Relaxed crystal structures

RbOH (R3m), relaxed in r2SCAN+rVV10:
{"group": "R3m", "cell": {"a": 4.534, "c": 8.387}, "sites": [["Rb", "3a", 0, 0, 0], ["O", "3a", 0, 0, 0.4712], ["H", "3a", 0, 0, 0.5858]]}

RbOH (P4mm), relaxed in r2SCAN+rVV10:
{"group": "P4mm", "cell": {"a": 3.692, "c": 3.245}, "sites": [["Rb", "1a", 0, 0, 0], ["O", "1b", 0.5, 0.5, 0.4046], ["H", "1b", 0.5, 0.5, 0.7013]]}

Rb2(OH)2·H2O (Imm2), relaxed in r2SCAN+rVV10:
{"group": "Imm2", "cell": {"a": 4.411, "b": 13.683, "c": 4.057}, "sites": [["Rb", "4d", 0, 0.3454, 0.36], ["O", "2a", 0, 0, -0.0795], ["O", "4d", 0, 0.1413, 0.3482], ["H", "4d", 0, 0.0576, 0.0812], ["H", "4d", 0, 0.0898, 0.5112]]}

Rb2(OH)2·H2O (P42cm), relaxed in r2SCAN+rVV10:
{"group": "P4_2cm", "cell": {"a": 6.129, "c": 7.768}, "sites": [["Rb", "4c", 0, 0.5, 0.965], ["O", "2a", 0, 0, -0.0104], ["O", "4d", 0.2229, 0.2229, 0.2054], ["H", "4d", 0.092, 0.092, 0.0746], ["H", "4d", 0.1459, 0.1459, 0.296]]}

Rb3(OH)3·2H2O (Imm2), relaxed in r2SCAN+rVV10:
{"group": "Imm2", "cell": {"a": 4.404, "b": 22.486, "c": 4.099}, "sites": [["Rb", "2b", 0, 0.5, 0.42], ["Rb", "4d", 0, 0.3076, 0.4776], ["O", "2a", 0, 0, 0.3573], ["O", "4d", 0, 0.0994, 0.0366], ["O", "4d", 0, 0.1835, 0.4679], ["H", "2a", 0, 0, 0.5902], ["H", "4d", 0, 0.0637, 0.1835], ["H", "4d", 0, 0.1335, 0.2023], ["H", "4d", 0, 0.1519, 0.6278]]}

Rb2(OH)2·H2O (Cm), relaxed in r2SCAN+rVV10:
{"group": "Cm", "cell": {"a": 27.809, "b": 4.042, "c": 4.192, "beta": 103.62}, "sites": [["Rb", "2a", 0.9872, 0.5, 0.486], ["Rb", "2a", 0.1318, 0.5, 0.3712], ["Rb", "2a", 0.2759, 0.5, 0.1818], ["Rb", "2a", 0.3968, 0.5, 0.8489], ["O", "2a", 0.0045, 0, -0.0054], ["O", "2a", 0.0694, 0, 0.6461], ["O", "2a", 0.1619, 0, 0.9028], ["O", "2a", 0.2216, 0, 0.5237], ["O", "2a", 0.3129, 0, 0.7114], ["O", "2a", 0.3837, 0, 0.3091], ["H", "2a", 0.0289, 0, 0.2015], ["H", "2a", 0.0455, 0, 0.7997], ["H", "2a", 0.1046, 0, 0.7822], ["H", "2a", 0.1836, 0, 0.1216], ["H", "2a", 0.2004, 0, 0.6915], ["H", "2a", 0.2593, 0, 0.635], ["H", "2a", 0.3356, 0, 0.9306], ["H", "2a", 0.3585, 0, 0.4357]]}

Rb2(OH)2·H2O (P1), relaxed in r2SCAN+rVV10:
{"group": "P1", "cell": {"a": 13.716, "b": 4.147, "c": 4.21, "alpha": 90.09, "beta": 106.98, "gamma": 81.68}, "sites": [["Rb", "1a", 0.9744, 0.5128, 0.486], ["Rb", "1a", 0.2443, 0.3904, 0.312], ["Rb", "1a", 0.5363, 0.2232, 0.1106], ["Rb", "1a", 0.7862, 0.1161, 0.8115], ["O", "1a", 0.0148, 1.0269, 0.9987], ["O", "1a", 0.1459, 0.8679, 0.6709], ["O", "1a", 0.3301, 0.9802, 0.8788], ["O", "1a", 0.4305, 0.6553, 0.5047], ["O", "1a", 0.6138, 0.7409, 0.6372], ["O", "1a", 0.7632, 0.6112, 0.2692], ["H", "1a", 0.0611, 0.9737, 0.2208], ["H", "1a", 0.0994, 0.9411, 0.8171], ["H", "1a", 0.2204, 0.9158, 0.774], ["H", "1a", 0.3652, 0.8595, 0.0894], ["H", "1a", 0.3945, 0.786, 0.6508], ["H", "1a", 0.5077, 0.6976, 0.5764], ["H", "1a", 0.6604, 0.6847, 0.862], ["H", "1a", 0.7095, 0.6543, 0.3791]]}

Rb3(OH)3·2H2O (Pm), relaxed in r2SCAN+rVV10:
{"group": "Pm", "cell": {"a": 11.057, "b": 4.063, "c": 4.086, "beta": 97.32}, "sites": [["Rb", "1b", 0.9292, 0.5, 0.366], ["Rb", "1a", 0.2731, 0, 0.455], ["Rb", "1b", 0.6182, 0.5, 0.538], ["O", "1a", 1.0151, 0, 0.9449], ["O", "1b", 0.1419, 0.5, 0.809], ["O", "1b", 0.3857, 0.5, 0.0906], ["O", "1a", 0.4951, 0, 0.8962], ["O", "1a", 0.738, 0, 0.1677], ["H", "2c", 0.0684, 0.1953, 0.8987], ["H", "1b", 0.225, 0.5, -0.078], ["H", "2c", 0.4316, 0.299, 0.0125], ["H", "1a", 0.581, 0, -0.0022], ["H", "1a", 0.7911, 0, -0.0023]]}

Rb3(OH)3·2H2O (Cm), relaxed in r2SCAN+rVV10:
{"group": "Cm", "cell": {"a": 21.196, "b": 4.244, "c": 4.19, "beta": 85.49}, "sites": [["Rb", "2a", 0.4475, 0, 0.355], ["Rb", "2a", 0.1252, 0, 0.317], ["Rb", "2a", 0.2955, 0.5, 0.2582], ["O", "2a", 0.0083, 0, 0.9654], ["O", "2a", 0.0565, 0.5, 0.6802], ["O", "2a", 0.182, 0.5, 0.8856], ["O", "2a", 0.2424, 0, 0.688], ["O", "2a", 0.3771, 0.5, 0.7099], ["H", "4b", 0.0267, 0.1915, 0.8469], ["H", "2a", 0.0976, 0.5, 0.7668], ["H", "4b", 0.2074, 0.3086, 0.8061], ["H", "2a", 0.2862, 0, 0.7373], ["H", "2a", 0.4166, 0.5, 0.811]]}

Rb3(OH)3·2H2O (Pm), relaxed in r2SCAN:
{"group": "Pm", "cell": {"a": 11.123, "b": 4.093, "c": 4.201, "beta": 97.15}, "sites": [["Rb", "1b", 0.9292, 0.5, 0.366], ["Rb", "1a", 0.2734, 0, 0.4614], ["Rb", "1b", 0.6141, 0.5, 0.544], ["O", "1a", 0.0169, 0, 0.9534], ["O", "1b", 0.1399, 0.5, 0.7999], ["O", "1b", 0.3838, 0.5, 0.0959], ["O", "1a", 0.4923, 0, 0.9025], ["O", "1a", 0.7346, 0, 0.196], ["H", "2c", 0.0678, 0.1939, 0.8994], ["H", "1b", 0.2209, 0.5, 0.917], ["H", "2c", 0.4287, 0.3011, 0.0183], ["H", "1a", 0.5762, 0, 1.0098], ["H", "1a", 0.7835, 0, 1.0219]]}

Rb3(OH)3·2H2O (Pm), relaxed in PBEsol:
{"group": "Pm", "cell": {"a": 10.768, "b": 4.063, "c": 4.268, "beta": 96.54}, "sites": [["Rb", "1b", 0.9292, 0.5, 0.366], ["Rb", "1a", 0.2711, 0, 0.4597], ["Rb", "1b", 0.61, 0.5, 0.5373], ["O", "1a", 0.0128, 0, 0.9548], ["O", "1b", 0.1384, 0.5, 0.8035], ["O", "1b", 0.3808, 0.5, 0.0904], ["O", "1a", 0.4924, 0, 0.9047], ["O", "1a", 0.7303, 0, 0.1933], ["H", "2c", 0.0665, 0.2003, 0.8983], ["H", "1b", 0.2241, 0.5, 0.9182], ["H", "2c", 0.4289, 0.2928, 0.0122], ["H", "1a", 0.5813, 0, 1.0119], ["H", "1a", 0.7875, 0, 1.032]]}
